Relaxed structures from a DFT study of these cases:
- bis(ethylcyclopentadienyl)ruthenium adsorbed on a full inhibitor layer of trichloro(propyl)silane (bound by Si(nPr)Cl3 → SiC3H7Cl2* + Cl*; 1.7 per nm²) on bare TiN(100)
- bis(ethylcyclopentadienyl)ruthenium adsorbed on a full inhibitor layer of trichloro(propyl)silane (bound by Si(nPr)Cl3 → SiC3H7Cl2* + Cl*; 1.7 per nm²), less one molecule per cell, on bare TiN(100)
- the reaction [Cl]* + Ru(EtCp)2 → EtCp* + [Cl]Ru(EtCp) (Ru(EtCp)2 = bis(ethylcyclopentadienyl)ruthenium) at a full inhibitor layer of trichloro(propyl)silane (bound by Si(nPr)Cl3 → SiC3H7Cl2* + Cl*; 1.7 per nm²), less one molecule per cell, on bare TiN(100)

They can include metastable forms and reference structures, such as a clean host or a free molecule. Learned potentials proposed many of the starting structures, and made any amorphous part.

A slab (C20Cl6H32N80RuSi2Ti80), relaxed in r2SCAN+rVV10 with the first 80 atoms held:
221
Lattice="13.3585 0 0 0 13.3585 0 0 0 27.5" pbc="T T F"
N 0 0 6
N 6.679 0 6
Ti 4.676 0.668 6
Ti 11.355 0.668 6
N 2.672 1.336 6
N 9.351 1.336 6
Ti 0.668 2.004 6
Ti 7.347 2.004 6
N 5.343 2.672 6
N 12.023 2.672 6
Ti 3.34 3.34 6
Ti 10.019 3.34 6
N 1.336 4.008 6
N 8.015 4.008 6
Ti 6.011 4.676 6
Ti 12.691 4.676 6
N 4.008 5.343 6
N 10.687 5.343 6
Ti 2.004 6.011 6
Ti 8.683 6.011 6
N 0 6.679 6
N 6.679 6.679 6
Ti 4.676 7.347 6
Ti 11.355 7.347 6
N 2.672 8.015 6
N 9.351 8.015 6
Ti 0.668 8.683 6
Ti 7.347 8.683 6
N 5.343 9.351 6
N 12.023 9.351 6
Ti 3.34 10.019 6
Ti 10.019 10.019 6
N 1.336 10.687 6
N 8.015 10.687 6
Ti 6.011 11.355 6
Ti 12.691 11.355 6
N 4.008 12.023 6
N 10.687 12.023 6
Ti 2.004 12.691 6
Ti 8.683 12.691 6
Ti 0 0 8.112
Ti 6.679 0 8.112
N 4.676 0.668 8.112
N 11.355 0.668 8.112
Ti 2.672 1.336 8.112
Ti 9.351 1.336 8.112
N 0.668 2.004 8.112
N 7.347 2.004 8.112
Ti 5.343 2.672 8.112
Ti 12.023 2.672 8.112
N 3.34 3.34 8.112
N 10.019 3.34 8.112
Ti 1.336 4.008 8.112
Ti 8.015 4.008 8.112
N 6.011 4.676 8.112
N 12.691 4.676 8.112
Ti 4.008 5.343 8.112
Ti 10.687 5.343 8.112
N 2.004 6.011 8.112
N 8.683 6.011 8.112
Ti 0 6.679 8.112
Ti 6.679 6.679 8.112
N 4.676 7.347 8.112
N 11.355 7.347 8.112
Ti 2.672 8.015 8.112
Ti 9.351 8.015 8.112
N 0.668 8.683 8.112
N 7.347 8.683 8.112
Ti 5.343 9.351 8.112
Ti 12.023 9.351 8.112
N 3.34 10.019 8.112
N 10.019 10.019 8.112
Ti 1.336 10.687 8.112
Ti 8.015 10.687 8.112
N 6.011 11.355 8.112
N 12.691 11.355 8.112
Ti 4.008 12.023 8.112
Ti 10.687 12.023 8.112
N 2.004 12.691 8.112
N 8.683 12.691 8.112
N 6.676 0.003 10.249
Ti 4.65 0.692 10.226
Ti 11.342 0.655 10.234
Ti 0.693 1.999 10.221
Ti 7.348 2.016 10.239
N 5.345 2.669 10.224
N 12.023 2.667 10.244
Ti 3.35 3.327 10.232
Ti 9.999 3.327 10.232
N 1.338 4.01 10.246
Ti 6.001 4.654 10.23
Ti 12.684 4.676 10.22
N 10.685 5.344 10.242
Ti 2.017 6.012 10.24
Ti 8.679 5.992 10.227
N 0.002 6.679 10.244
N 6.681 6.678 10.242
Ti 4.675 7.342 10.231
Ti 11.361 7.372 10.216
N 2.67 8.014 10.245
N 9.351 8.017 10.245
Ti 0.655 8.69 10.229
Ti 7.356 8.7 10.227
N 5.346 9.35 10.238
Ti 3.336 10.015 10.208
Ti 10.036 10.037 10.235
N 1.334 10.69 10.247
Ti 12.677 11.333 10.241
Ti 6.016 11.353 10.229
N 4.009 12.027 10.245
N 10.692 12.023 10.228
Ti 2.008 12.701 10.228
Ti 8.705 12.682 10.229
N 2.67 1.336 10.268
N 9.347 1.332 10.251
N 8.009 4.006 10.254
N 4.008 5.34 10.255
N 12.023 9.352 10.27
N 8.021 10.691 10.251
N 13.356 13.353 10.251
Ti 0.008 0.003 12.247
Ti 12.015 2.672 12.231
Ti 1.335 4.007 12.243
Ti 10.683 5.338 12.232
Ti 0 6.679 12.238
Ti 6.684 6.689 12.233
Ti 9.356 8.017 12.238
Ti 5.346 9.352 12.238
Ti 6.675 13.355 12.237
N 11.37 0.677 12.349
Ti 9.341 1.344 12.316
N 0.646 2.011 12.333
N 7.345 1.993 12.346
Ti 5.342 2.646 12.325
N 3.331 3.348 12.307
Ti 8.014 4.017 12.322
N 6.013 4.694 12.292
Ti 4.006 5.357 12.315
N 11.348 7.323 12.322
Ti 2.682 8.021 12.256
N 0.676 8.673 12.334
N 3.357 10.02 12.279
N 10.014 10.01 12.321
Ti 1.341 10.676 12.273
Ti 8.001 10.687 12.309
Ti 4.004 12.022 12.251
Ti 10.711 12.015 12.332
N 2.001 12.688 12.338
N 8.666 12.695 12.29
N 4.678 0.655 12.359
Ti 2.663 1.338 12.437
N 10.023 3.343 12.38
N 12.688 4.675 12.38
N 1.998 6.013 12.393
N 8.687 6.022 12.367
N 4.681 7.356 12.372
N 7.351 8.68 12.377
Ti 12.021 9.337 12.44
N 6.003 11.358 12.37
N 12.704 11.356 12.374
H 0.797 10.145 14.718
Cl 2.567 1.502 14.815
Si 5.518 3.28 14.849
H 5.942 8.755 14.779
Cl 11.918 9.143 14.829
Cl 9.277 0.957 14.946
C 1.873 10.187 14.871
Si 10.037 12.234 14.852
H 12.556 0.158 15.015
Cl 7.563 4.143 14.973
Cl 4.272 5.1 14.988
H 2.405 7.998 15.004
Cl 8.174 11.056 14.973
C 2.722 9.037 15.056
C 2.673 11.359 15.105
H 2.34 12.386 15.067
C 4.038 9.492 15.411
C 3.999 10.925 15.425
H 5.33 0.571 15.638
H 4.955 7.594 15.64
C 5.252 8.644 15.635
H 4.832 11.573 15.66
H 13.27 12.08 15.768
C 12.904 13.09 15.968
H 0.384 0.343 16.299
C 5.735 1.044 16.543
H 6.823 0.965 16.473
C 5.322 2.522 16.558
C 10.653 12.075 16.627
H 11.015 11.044 16.709
H 4.259 2.604 16.804
C 6.024 8.981 16.906
H 6.304 10.036 16.938
Ru 2.557 10.152 16.908
H 6.939 8.389 16.966
C 11.767 13.066 16.985
H 11.346 0.712 17.082
H 2.438 6.77 17.065
H 5.883 3.083 17.312
H 0.111 7.777 17.349
H 9.804 12.176 17.311
H 1.262 5.614 17.699
H 4.134 0.289 17.785
C 5.228 0.284 17.762
H 5.408 8.77 17.783
H 13.195 10.428 17.842
H 5.553 12.599 17.751
C 1.792 6.542 17.915
H 12.17 12.807 17.97
C 0.814 7.679 18.182
C 0.838 10.282 18.223
C 1.465 9.008 18.408
H 1.588 12.371 18.525
C 1.767 11.308 18.573
H 5.589 0.741 18.687
H 2.436 6.358 18.778
C 2.793 9.262 18.885
C 2.981 10.674 18.982
H 0.208 7.437 19.064
H 3.526 8.509 19.131
H 3.879 11.177 19.308

A slab (C20Cl6H32N80RuSi2Ti80), relaxed in r2SCAN+rVV10 with the first 80 atoms held:
221
Lattice="13.3585 0 0 0 13.3585 0 0 0 27.5" pbc="T T F"
N 0 0 6
N 6.679 0 6
Ti 4.676 0.668 6
Ti 11.355 0.668 6
N 2.672 1.336 6
N 9.351 1.336 6
Ti 0.668 2.004 6
Ti 7.347 2.004 6
N 5.343 2.672 6
N 12.023 2.672 6
Ti 3.34 3.34 6
Ti 10.019 3.34 6
N 1.336 4.008 6
N 8.015 4.008 6
Ti 6.011 4.676 6
Ti 12.691 4.676 6
N 4.008 5.343 6
N 10.687 5.343 6
Ti 2.004 6.011 6
Ti 8.683 6.011 6
N 0 6.679 6
N 6.679 6.679 6
Ti 4.676 7.347 6
Ti 11.355 7.347 6
N 2.672 8.015 6
N 9.351 8.015 6
Ti 0.668 8.683 6
Ti 7.347 8.683 6
N 5.343 9.351 6
N 12.023 9.351 6
Ti 3.34 10.019 6
Ti 10.019 10.019 6
N 1.336 10.687 6
N 8.015 10.687 6
Ti 6.011 11.355 6
Ti 12.691 11.355 6
N 4.008 12.023 6
N 10.687 12.023 6
Ti 2.004 12.691 6
Ti 8.683 12.691 6
Ti 0 0 8.112
Ti 6.679 0 8.112
N 4.676 0.668 8.112
N 11.355 0.668 8.112
Ti 2.672 1.336 8.112
Ti 9.351 1.336 8.112
N 0.668 2.004 8.112
N 7.347 2.004 8.112
Ti 5.343 2.672 8.112
Ti 12.023 2.672 8.112
N 3.34 3.34 8.112
N 10.019 3.34 8.112
Ti 1.336 4.008 8.112
Ti 8.015 4.008 8.112
N 6.011 4.676 8.112
N 12.691 4.676 8.112
Ti 4.008 5.343 8.112
Ti 10.687 5.343 8.112
N 2.004 6.011 8.112
N 8.683 6.011 8.112
Ti 0 6.679 8.112
Ti 6.679 6.679 8.112
N 4.676 7.347 8.112
N 11.355 7.347 8.112
Ti 2.672 8.015 8.112
Ti 9.351 8.015 8.112
N 0.668 8.683 8.112
N 7.347 8.683 8.112
Ti 5.343 9.351 8.112
Ti 12.023 9.351 8.112
N 3.34 10.019 8.112
N 10.019 10.019 8.112
Ti 1.336 10.687 8.112
Ti 8.015 10.687 8.112
N 6.011 11.355 8.112
N 12.691 11.355 8.112
Ti 4.008 12.023 8.112
Ti 10.687 12.023 8.112
N 2.004 12.691 8.112
N 8.683 12.691 8.112
N 6.677 0.003 10.249
Ti 4.651 0.692 10.226
Ti 11.343 0.655 10.234
Ti 0.693 1.999 10.221
Ti 7.348 2.016 10.241
N 5.345 2.669 10.225
N 12.023 2.667 10.243
Ti 3.35 3.327 10.233
Ti 9.999 3.328 10.233
N 1.338 4.01 10.245
Ti 6 4.654 10.23
Ti 12.684 4.676 10.22
N 10.685 5.344 10.241
Ti 2.018 6.011 10.241
Ti 8.679 5.993 10.227
N 0.002 6.679 10.243
N 6.681 6.679 10.241
Ti 4.674 7.342 10.233
Ti 11.36 7.371 10.216
N 2.669 8.014 10.245
N 9.351 8.017 10.244
Ti 0.656 8.691 10.23
Ti 7.356 8.701 10.228
N 5.346 9.351 10.238
Ti 3.337 10.015 10.208
Ti 10.035 10.038 10.236
N 1.334 10.69 10.247
Ti 12.677 11.334 10.242
Ti 6.017 11.353 10.23
N 4.01 12.026 10.244
N 10.693 12.023 10.229
Ti 2.008 12.701 10.228
Ti 8.706 12.683 10.229
N 2.67 1.336 10.268
N 9.347 1.332 10.251
N 8.009 4.006 10.253
N 4.008 5.34 10.254
N 12.023 9.352 10.271
N 8.021 10.691 10.251
N 13.357 13.352 10.251
Ti 0.01 0.003 12.247
Ti 12.016 2.673 12.231
Ti 1.335 4.006 12.242
Ti 10.684 5.339 12.232
Ti 0 6.679 12.238
Ti 6.685 6.688 12.233
Ti 9.355 8.018 12.239
Ti 5.346 9.352 12.24
Ti 6.675 13.355 12.237
N 11.371 0.676 12.347
Ti 9.342 1.345 12.315
N 0.647 2.011 12.334
N 7.345 1.993 12.347
Ti 5.342 2.646 12.325
N 3.329 3.347 12.309
Ti 8.014 4.018 12.321
N 6.013 4.695 12.292
Ti 4.005 5.358 12.314
N 11.348 7.323 12.322
Ti 2.681 8.022 12.257
N 0.675 8.672 12.335
N 3.356 10.021 12.278
N 10.014 10.011 12.322
Ti 1.341 10.675 12.274
Ti 8 10.688 12.309
Ti 4.004 12.022 12.251
Ti 10.712 12.016 12.331
N 2.001 12.687 12.339
N 8.667 12.697 12.29
N 4.679 0.656 12.358
Ti 2.664 1.337 12.44
N 10.024 3.343 12.381
N 12.688 4.675 12.38
N 1.998 6.013 12.392
N 8.687 6.022 12.367
N 4.681 7.356 12.371
N 7.352 8.68 12.376
Ti 12.02 9.336 12.439
N 6.004 11.358 12.37
N 12.705 11.356 12.374
H 6.007 8.865 14.727
H 0.8 10.067 14.747
Cl 2.574 1.477 14.817
Si 5.513 3.29 14.847
Cl 11.9 9.144 14.829
Cl 9.306 0.972 14.941
C 1.877 10.131 14.884
Si 10.043 12.238 14.854
H 12.611 0.078 15.035
Cl 7.559 4.15 14.975
Cl 4.263 5.107 14.987
H 2.467 7.954 14.994
C 2.757 9 15.046
Cl 8.168 11.08 14.974
C 2.654 11.321 15.108
H 2.298 12.341 15.082
C 4.069 9.486 15.374
C 3.996 10.918 15.398
H 5.067 7.616 15.52
C 5.316 8.678 15.568
H 4.818 11.583 15.627
H 5.387 0.57 15.652
H 13.279 12.006 15.837
C 12.928 13.027 16.005
H 0.412 0.272 16.342
H 6.901 1.046 16.402
C 5.815 1.072 16.53
C 5.332 2.529 16.555
C 10.64 12.079 16.634
H 10.98 11.041 16.728
H 4.266 2.563 16.798
H 7.02 8.454 16.888
C 6.067 8.985 16.86
Ru 2.609 10.106 16.907
H 2.328 6.738 17.017
H 6.275 10.051 16.954
C 11.77 13.05 16.998
H 11.371 0.706 17.068
H 5.868 3.111 17.311
H 9.786 12.204 17.307
H 0.059 7.861 17.378
H 1.09 5.634 17.627
H 5.466 8.683 17.718
C 5.421 0.3 17.783
H 5.817 12.64 17.765
H 4.333 0.236 17.867
C 1.681 6.518 17.869
H 13.298 10.508 17.955
H 12.147 12.801 17.996
C 0.778 7.703 18.188
C 0.947 10.298 18.287
C 1.509 8.988 18.422
C 1.943 11.263 18.623
H 1.823 12.336 18.599
H 5.801 0.792 18.682
H 2.324 6.263 18.714
C 2.867 9.157 18.852
C 3.136 10.556 18.971
H 0.184 7.475 19.082
H 3.565 8.36 19.052
H 4.074 11.001 19.265

A slab (C6Cl6H14N80Si2Ti80), relaxed in r2SCAN+rVV10 with the first 80 atoms held:
188
Lattice="13.3585 0 0 0 13.3585 0 0 0 27.5" pbc="T T F"
N 0 0 6
N 6.679 0 6
Ti 4.676 0.668 6
Ti 11.355 0.668 6
N 2.672 1.336 6
N 9.351 1.336 6
Ti 0.668 2.004 6
Ti 7.347 2.004 6
N 5.343 2.672 6
N 12.023 2.672 6
Ti 3.34 3.34 6
Ti 10.019 3.34 6
N 1.336 4.008 6
N 8.015 4.008 6
Ti 6.011 4.676 6
Ti 12.691 4.676 6
N 4.008 5.343 6
N 10.687 5.343 6
Ti 2.004 6.011 6
Ti 8.683 6.011 6
N 0 6.679 6
N 6.679 6.679 6
Ti 4.676 7.347 6
Ti 11.355 7.347 6
N 2.672 8.015 6
N 9.351 8.015 6
Ti 0.668 8.683 6
Ti 7.347 8.683 6
N 5.343 9.351 6
N 12.023 9.351 6
Ti 3.34 10.019 6
Ti 10.019 10.019 6
N 1.336 10.687 6
N 8.015 10.687 6
Ti 6.011 11.355 6
Ti 12.691 11.355 6
N 4.008 12.023 6
N 10.687 12.023 6
Ti 2.004 12.691 6
Ti 8.683 12.691 6
Ti 0 0 8.112
Ti 6.679 0 8.112
N 4.676 0.668 8.112
N 11.355 0.668 8.112
Ti 2.672 1.336 8.112
Ti 9.351 1.336 8.112
N 0.668 2.004 8.112
N 7.347 2.004 8.112
Ti 5.343 2.672 8.112
Ti 12.023 2.672 8.112
N 3.34 3.34 8.112
N 10.019 3.34 8.112
Ti 1.336 4.008 8.112
Ti 8.015 4.008 8.112
N 6.011 4.676 8.112
N 12.691 4.676 8.112
Ti 4.008 5.343 8.112
Ti 10.687 5.343 8.112
N 2.004 6.011 8.112
N 8.683 6.011 8.112
Ti 0 6.679 8.112
Ti 6.679 6.679 8.112
N 4.676 7.347 8.112
N 11.355 7.347 8.112
Ti 2.672 8.015 8.112
Ti 9.351 8.015 8.112
N 0.668 8.683 8.112
N 7.347 8.683 8.112
Ti 5.343 9.351 8.112
Ti 12.023 9.351 8.112
N 3.34 10.019 8.112
N 10.019 10.019 8.112
Ti 1.336 10.687 8.112
Ti 8.015 10.687 8.112
N 6.011 11.355 8.112
N 12.691 11.355 8.112
Ti 4.008 12.023 8.112
Ti 10.687 12.023 8.112
N 2.004 12.691 8.112
N 8.683 12.691 8.112
N 6.677 0.003 10.248
Ti 4.65 0.692 10.222
Ti 11.343 0.656 10.233
Ti 0.695 1.999 10.224
Ti 7.349 2.016 10.241
N 5.347 2.67 10.229
N 12.025 2.667 10.244
Ti 3.352 3.324 10.235
Ti 10 3.325 10.234
N 1.34 4.008 10.247
Ti 6 4.655 10.229
Ti 12.686 4.677 10.224
N 10.685 5.345 10.239
Ti 2.019 6.004 10.233
Ti 8.676 5.992 10.228
N 0.003 6.677 10.242
N 6.681 6.68 10.242
Ti 4.677 7.339 10.225
Ti 11.361 7.375 10.22
N 2.669 8.013 10.243
N 9.35 8.018 10.245
Ti 0.649 8.684 10.216
Ti 7.353 8.703 10.229
N 5.345 9.35 10.241
Ti 3.341 10.014 10.223
Ti 10.037 10.036 10.235
N 1.334 10.69 10.244
Ti 12.669 11.337 10.229
Ti 6.019 11.353 10.226
N 4.008 12.026 10.242
N 10.691 12.024 10.228
Ti 2.007 12.709 10.22
Ti 8.707 12.679 10.227
N 2.671 1.337 10.27
N 9.347 1.33 10.251
N 8.01 4.005 10.252
N 4.009 5.337 10.253
N 12.023 9.354 10.27
N 8.022 10.69 10.253
N 13.356 13.355 10.251
Ti 0.012 0.005 12.25
Ti 12.016 2.671 12.233
Ti 1.337 4.006 12.244
Ti 10.686 5.34 12.23
Ti 0.001 6.683 12.238
Ti 6.685 6.689 12.234
Ti 2.676 8.013 12.235
Ti 9.354 8.018 12.238
Ti 5.343 9.352 12.236
Ti 1.328 10.678 12.234
Ti 4.002 12.028 12.236
Ti 6.678 13.354 12.236
N 4.683 0.655 12.343
N 11.37 0.676 12.345
Ti 9.342 1.343 12.32
N 0.653 2.01 12.344
N 7.347 1.992 12.346
Ti 5.343 2.647 12.332
N 3.33 3.344 12.32
Ti 8.016 4.017 12.324
N 6.016 4.695 12.285
Ti 4.008 5.358 12.317
N 11.349 7.329 12.331
N 0.684 8.677 12.332
N 10.02 10.007 12.325
Ti 8.002 10.685 12.316
Ti 10.711 12.017 12.329
N 2 12.675 12.34
N 8.666 12.694 12.286
N 10.026 3.344 12.38
N 12.689 4.676 12.38
N 1.999 6.014 12.382
N 8.687 6.024 12.363
N 4.679 7.357 12.366
N 7.347 8.681 12.381
N 3.338 10.018 12.379
N 6.001 11.359 12.368
N 12.705 11.36 12.352
Ti 2.666 1.336 12.463
Ti 12.024 9.338 12.471
Cl 2.646 1.342 14.811
Cl 12.054 9.219 14.814
Si 10.041 12.224 14.844
H 12.589 0.076 14.933
Cl 9.294 0.956 14.93
Si 5.523 3.336 14.853
Cl 7.598 4.143 14.946
Cl 4.328 5.189 14.953
Cl 8.183 11.044 14.967
H 13.302 12.005 15.697
H 5.49 0.628 15.921
C 12.95 13.023 15.889
H 0.439 0.275 16.196
H 6.998 1.288 16.531
C 5.338 2.672 16.594
C 10.68 12.071 16.603
C 5.919 1.259 16.71
H 11.017 11.034 16.7
H 4.264 2.654 16.809
C 11.828 13.036 16.923
H 11.433 0.694 17.016
H 5.807 3.352 17.313
H 9.846 12.207 17.3
H 12.243 12.778 17.902
C 5.64 0.625 18.066
H 6.063 12.979 18.13
H 4.565 0.55 18.243
H 6.07 1.224 18.872

A slab (C20Cl6H32N80RuSi2Ti80), relaxed in r2SCAN+rVV10 with the first 80 atoms held:
221
Lattice="13.3585 0 0 0 13.3585 0 0 0 27.5" pbc="T T F"
N 0 0 6
N 6.679 0 6
Ti 4.676 0.668 6
Ti 11.355 0.668 6
N 2.672 1.336 6
N 9.351 1.336 6
Ti 0.668 2.004 6
Ti 7.347 2.004 6
N 5.343 2.672 6
N 12.023 2.672 6
Ti 3.34 3.34 6
Ti 10.019 3.34 6
N 1.336 4.008 6
N 8.015 4.008 6
Ti 6.011 4.676 6
Ti 12.691 4.676 6
N 4.008 5.343 6
N 10.687 5.343 6
Ti 2.004 6.011 6
Ti 8.683 6.011 6
N 0 6.679 6
N 6.679 6.679 6
Ti 4.676 7.347 6
Ti 11.355 7.347 6
N 2.672 8.015 6
N 9.351 8.015 6
Ti 0.668 8.683 6
Ti 7.347 8.683 6
N 5.343 9.351 6
N 12.023 9.351 6
Ti 3.34 10.019 6
Ti 10.019 10.019 6
N 1.336 10.687 6
N 8.015 10.687 6
Ti 6.011 11.355 6
Ti 12.691 11.355 6
N 4.008 12.023 6
N 10.687 12.023 6
Ti 2.004 12.691 6
Ti 8.683 12.691 6
Ti 0 0 8.112
Ti 6.679 0 8.112
N 4.676 0.668 8.112
N 11.355 0.668 8.112
Ti 2.672 1.336 8.112
Ti 9.351 1.336 8.112
N 0.668 2.004 8.112
N 7.347 2.004 8.112
Ti 5.343 2.672 8.112
Ti 12.023 2.672 8.112
N 3.34 3.34 8.112
N 10.019 3.34 8.112
Ti 1.336 4.008 8.112
Ti 8.015 4.008 8.112
N 6.011 4.676 8.112
N 12.691 4.676 8.112
Ti 4.008 5.343 8.112
Ti 10.687 5.343 8.112
N 2.004 6.011 8.112
N 8.683 6.011 8.112
Ti 0 6.679 8.112
Ti 6.679 6.679 8.112
N 4.676 7.347 8.112
N 11.355 7.347 8.112
Ti 2.672 8.015 8.112
Ti 9.351 8.015 8.112
N 0.668 8.683 8.112
N 7.347 8.683 8.112
Ti 5.343 9.351 8.112
Ti 12.023 9.351 8.112
N 3.34 10.019 8.112
N 10.019 10.019 8.112
Ti 1.336 10.687 8.112
Ti 8.015 10.687 8.112
N 6.011 11.355 8.112
N 12.691 11.355 8.112
Ti 4.008 12.023 8.112
Ti 10.687 12.023 8.112
N 2.004 12.691 8.112
N 8.683 12.691 8.112
N 6.677 0.003 10.248
Ti 4.65 0.692 10.223
Ti 11.343 0.657 10.236
Ti 0.694 1.998 10.224
Ti 7.348 2.017 10.24
N 5.347 2.67 10.229
N 12.024 2.668 10.242
Ti 3.354 3.323 10.235
Ti 10.003 3.334 10.236
N 1.338 4.009 10.247
Ti 6.003 4.655 10.227
Ti 12.678 4.681 10.223
N 10.686 5.345 10.246
Ti 2.02 6.007 10.232
Ti 8.689 5.989 10.234
N 0.003 6.677 10.238
N 6.684 6.678 10.242
Ti 4.676 7.341 10.226
Ti 11.36 7.366 10.228
N 2.668 8.015 10.243
N 9.351 8.016 10.248
Ti 0.648 8.685 10.22
Ti 7.353 8.7 10.229
N 5.345 9.35 10.241
Ti 3.34 10.014 10.224
Ti 10.036 10.034 10.234
N 1.333 10.691 10.244
Ti 12.669 11.339 10.229
Ti 6.018 11.353 10.225
N 4.008 12.026 10.242
N 10.69 12.025 10.226
Ti 2.007 12.71 10.221
Ti 8.705 12.679 10.225
N 2.671 1.338 10.27
N 9.348 1.333 10.251
N 8.011 4.006 10.254
N 4.01 5.337 10.25
N 12.021 9.351 10.27
N 8.021 10.689 10.253
N 13.356 13.355 10.25
Ti 12.018 2.673 12.231
Ti 1.338 4.003 12.242
Ti 0.014 6.685 12.236
Ti 6.688 6.689 12.233
Ti 2.675 8.015 12.24
Ti 9.355 8.018 12.243
Ti 5.342 9.352 12.236
Ti 1.328 10.68 12.233
Ti 4.002 12.028 12.236
Ti 6.677 13.354 12.235
Ti 0.01 0.006 12.252
N 4.683 0.655 12.344
Ti 9.34 1.343 12.315
N 0.653 2.01 12.345
N 7.345 1.992 12.344
Ti 5.342 2.648 12.334
N 3.331 3.346 12.323
Ti 8.018 4.016 12.325
N 6.018 4.693 12.281
N 12.701 4.67 12.349
Ti 10.682 5.337 12.27
Ti 4.011 5.361 12.31
N 11.355 7.334 12.333
N 0.679 8.681 12.339
N 10.014 10.01 12.316
Ti 8 10.683 12.312
Ti 10.705 12.02 12.325
N 1.999 12.676 12.345
N 8.664 12.692 12.283
N 11.367 0.677 12.351
N 10.023 3.338 12.367
N 2.004 6.01 12.366
N 8.685 6.024 12.368
N 4.68 7.358 12.365
N 7.347 8.681 12.381
N 3.338 10.019 12.383
N 6.001 11.359 12.369
N 12.702 11.361 12.35
Ti 2.666 1.336 12.456
Ti 12.023 9.341 12.454
H 11.766 5.597 14.343
H 12.621 0.045 14.825
Cl 2.661 1.366 14.819
Cl 11.936 9.289 14.823
Si 10.029 12.217 14.84
Cl 9.201 0.918 14.926
H 11.265 2.954 14.896
Si 5.542 3.351 14.857
Cl 7.61 4.134 14.945
Cl 4.397 5.243 14.942
H 0.396 7.06 14.949
H 2.138 6.7 14.961
Cl 8.203 11.001 14.984
H 1.548 8.374 15.146
C 11.223 5.197 15.191
C 1.36 7.327 15.399
C 11.042 3.812 15.515
H 1.686 4.454 15.633
H 13.25 11.943 15.604
C 12.974 12.986 15.781
H 0.51 0.185 16.057
H 5.567 0.689 16.086
C 10.765 5.978 16.298
H 10.791 7.057 16.355
C 5.311 2.762 16.621
C 1.211 4.53 16.6
C 10.696 12.14 16.599
H 7.013 1.435 16.74
H 4.229 2.726 16.788
C 10.453 3.749 16.812
H 11.017 11.106 16.754
C 11.874 13.098 16.835
H 11.514 0.773 16.869
C 5.926 1.381 16.857
Ru 12.415 4.686 16.937
C 1.288 7.136 16.907
H 0.857 2.384 17.104
H 10.165 2.847 17.331
H 5.721 3.502 17.317
C 10.29 5.083 17.307
C 0.936 5.74 17.318
H 2.26 7.397 17.345
H 0.557 7.829 17.33
H 9.882 12.341 17.302
C 0.779 3.422 17.389
H 7.784 6.16 17.687
H 12.304 12.892 17.821
C 5.58 0.824 18.233
H 7.746 4.477 18.201
H 4.498 0.729 18.346
H 6.026 13.198 18.389
C 8.11 5.471 18.469
C 0.237 3.937 18.605
C 0.334 5.361 18.562
C 9.635 5.467 18.594
H 9.99 6.456 18.896
H 5.94 1.487 19.023
H 0.007 6.046 19.331
H 13.18 3.353 19.413
H 9.938 4.769 19.379
H 7.639 5.768 19.407
